Relaxed structures from a DFT study of Hf(NMe2)4 adsorbed on TiN(111), with a full layer of O in the places of the next N, and H on one O in three

They can include metastable forms and reference structures, such as a clean host or a free molecule. Learned potentials proposed many of the starting structures, and made any amorphous part.

A slab (C8H31HfN67O42Ti84), relaxed in vdW-DF2 with the first 84 atoms held:
233
Lattice="14.0279 0 0 -7.014 12.1485 0 0 0 34.8432" pbc="T T F"
O 4.676 0 5.124
O 1.669 0.579 5.124
O 12.692 1.157 5.124
O 9.686 1.736 5.124
O 6.68 2.314 5.124
O 3.674 2.892 5.124
O 0.668 3.471 5.124
O -2.338 4.049 5.124
O 8.684 4.628 5.124
O 5.678 5.206 5.124
O 2.672 5.785 5.124
O -0.334 6.364 5.124
O -3.34 6.942 5.124
O 7.682 7.52 5.124
O 4.676 8.099 5.124
O 1.67 8.677 5.124
O -1.336 9.256 5.124
O -4.342 9.835 5.124
O 6.68 10.413 5.124
O 3.674 10.992 5.124
O 0.668 11.57 5.124
Ti 9.352 0 6.098
Ti 6.346 0.579 6.098
Ti 3.34 1.157 6.098
Ti 0.334 1.736 6.098
Ti 11.356 2.314 6.098
Ti 8.35 2.892 6.098
Ti 5.344 3.471 6.098
Ti 2.338 4.049 6.098
Ti -0.668 4.628 6.098
Ti 10.354 5.206 6.098
Ti 7.348 5.785 6.098
Ti 4.342 6.364 6.098
Ti 1.336 6.942 6.098
Ti -1.67 7.52 6.098
Ti -4.676 8.099 6.098
Ti 6.346 8.677 6.098
Ti 3.34 9.256 6.098
Ti 0.334 9.835 6.098
Ti -2.672 10.413 6.098
Ti -5.678 10.992 6.098
Ti 5.344 11.57 6.098
N 0 0 7.348
N 11.022 0.579 7.348
N 8.016 1.157 7.348
N 5.01 1.736 7.348
N 2.005 2.314 7.348
N -1.002 2.892 7.348
N 10.02 3.471 7.348
N 7.014 4.049 7.348
N 4.008 4.628 7.348
N 1.002 5.206 7.348
N -2.004 5.785 7.348
N 9.018 6.364 7.348
N 6.013 6.942 7.348
N 3.006 7.52 7.348
N 0 8.099 7.348
N -3.006 8.677 7.348
N 8.016 9.256 7.348
N 5.01 9.835 7.348
N 2.005 10.413 7.348
N -1.002 10.992 7.348
N -4.008 11.57 7.348
Ti 4.676 0 8.597
Ti 1.669 0.579 8.597
Ti 12.692 1.157 8.597
Ti 9.686 1.736 8.597
Ti 6.68 2.314 8.597
Ti 3.674 2.892 8.597
Ti 0.668 3.471 8.597
Ti -2.338 4.049 8.597
Ti 8.684 4.628 8.597
Ti 5.678 5.206 8.597
Ti 2.672 5.785 8.597
Ti -0.334 6.364 8.597
Ti -3.34 6.942 8.597
Ti 7.682 7.52 8.597
Ti 4.676 8.099 8.597
Ti 1.67 8.677 8.597
Ti -1.336 9.256 8.597
Ti -4.342 9.835 8.597
Ti 6.68 10.413 8.597
Ti 3.674 10.992 8.597
Ti 0.668 11.57 8.597
N 9.353 0 9.848
N 6.352 0.575 9.845
N 8.352 2.889 9.849
N 5.345 3.472 9.85
N 2.343 4.05 9.848
N 10.356 5.209 9.846
N 7.354 5.785 9.85
N 4.342 6.361 9.845
N -4.674 8.097 9.848
N 3.344 1.155 9.852
N 0.338 1.737 9.855
N 11.358 2.316 9.852
N -0.665 4.619 9.851
N 1.335 6.944 9.853
N -1.664 7.52 9.853
N 6.346 8.677 9.852
N 3.35 9.259 9.851
N 0.336 9.83 9.852
N -2.677 10.417 9.852
N -5.675 10.99 9.853
N 5.345 11.571 9.854
Ti 11.028 0.573 11.098
Ti 8.017 1.16 11.127
Ti 5.025 1.728 11.098
Ti 2.003 2.312 11.096
Ti -1.008 2.879 11.122
Ti 10.024 3.479 11.1
Ti 7.022 4.049 11.074
Ti 4.018 4.628 11.127
Ti 1.003 5.199 11.095
Ti -1.989 5.774 11.095
Ti 9.021 6.358 11.129
Ti 6.009 6.936 11.096
Ti 3.014 7.531 11.096
Ti 0.004 8.098 11.135
Ti -3.001 8.682 11.094
Ti 8.023 9.261 11.097
Ti 5.031 9.835 11.119
Ti 2.016 10.406 11.093
Ti -1.01 10.986 11.095
Ti -4.011 11.582 11.121
Ti -7.007 12.146 11.105
N 9.685 1.733 12.347
N 3.678 2.895 12.348
N 2.68 5.778 12.349
N -3.343 6.94 12.349
N 7.689 7.516 12.348
N 0.672 11.573 12.348
N 1.688 0.566 12.373
N 12.698 1.174 12.373
N 6.679 2.322 12.352
N 0.675 3.472 12.373
N -2.331 4.045 12.371
N 8.679 4.618 12.352
N 5.694 5.205 12.352
N -0.328 6.372 12.367
N 4.68 8.101 12.368
N 1.663 8.674 12.366
N -1.325 9.245 12.368
N -4.338 9.832 12.373
N 6.666 10.406 12.373
N 3.677 10.989 12.371
N -2.337 12.146 12.369
Ti 5.344 3.447 13.548
Ti 6.313 0.567 13.6
Ti 3.383 1.243 13.581
Ti 0.424 1.677 13.573
Ti 11.258 2.305 13.586
Ti 8.379 2.893 13.55
Ti 2.321 4.048 13.639
Ti -0.65 4.718 13.575
Ti 10.379 5.181 13.582
Ti 7.333 5.803 13.557
Ti 4.349 6.392 13.595
Ti 1.414 6.88 13.572
Ti -1.762 7.484 13.578
Ti -4.668 8.123 13.63
Ti 6.404 8.597 13.58
Ti 3.254 9.224 13.577
Ti 0.354 9.93 13.577
Ti -2.6 10.352 13.572
Ti -5.773 10.948 13.58
Ti 5.355 11.676 13.579
Ti 2.355 12.128 13.619
O 0.005 0 14.613
O 11.011 0.582 14.622
O 8.014 1.146 14.578
O 5.04 1.743 14.644
O 2.025 2.322 14.621
O 4.017 4.631 14.577
O 1.012 5.198 14.617
O -2.005 5.776 14.616
O 9.025 6.365 14.58
O 6.017 6.918 14.643
O 3.023 7.516 14.615
O -3.006 8.673 14.619
O 8.023 9.239 14.622
O 2.014 10.416 14.618
O -0.999 10.998 14.617
O -0.993 2.888 14.726
O 9.996 3.483 14.66
O 0.005 8.096 14.72
O 5.015 9.837 14.723
O -4.006 11.566 14.725
O 7.008 4.052 14.962
H -0.947 2.877 15.693
H 0.012 8.095 15.689
H 5.012 9.855 15.692
H -4.018 11.546 15.693
H 4.721 4.582 16.029
H 7.843 1.574 16.066
H 8.824 5.952 16.061
H 4.193 2.555 16.883
H 9.972 2.166 16.986
Hf 7.199 4.021 17.015
H 10.502 4.497 17.038
H 5.112 6.639 16.966
H 9.498 0.475 17.105
N 7.865 1.843 17.094
N 4.954 4.527 17.051
N 8.738 5.698 17.091
H -3.228 6.232 17.078
H 5.886 1.095 17.322
H 2.982 3.756 17.319
H 3.486 6.054 17.301
H 7.27 7.229 17.28
C 9.281 1.48 17.476
C 4.01 3.434 17.501
C 10.173 5.435 17.484
C 4.544 5.901 17.53
H 8.927 7.779 17.519
H 0.135 12.032 17.529
C 6.874 0.918 17.748
C 8.229 6.965 17.728
H 9.402 1.51 18.557
H 4.145 3.196 18.553
H 10.267 5.403 18.568
H 4.716 6.021 18.596
H 6.856 1.089 18.824
H 8.117 6.824 18.803
H 9.127 3.606 19.122
N 7.031 4.056 19.155
C 8.317 3.776 19.832
H 5.047 4.47 19.812
C 6.033 4.264 20.213
H 8.251 2.881 20.47
H 8.623 4.615 20.477
H 5.949 3.376 20.861
H 6.312 5.107 20.865
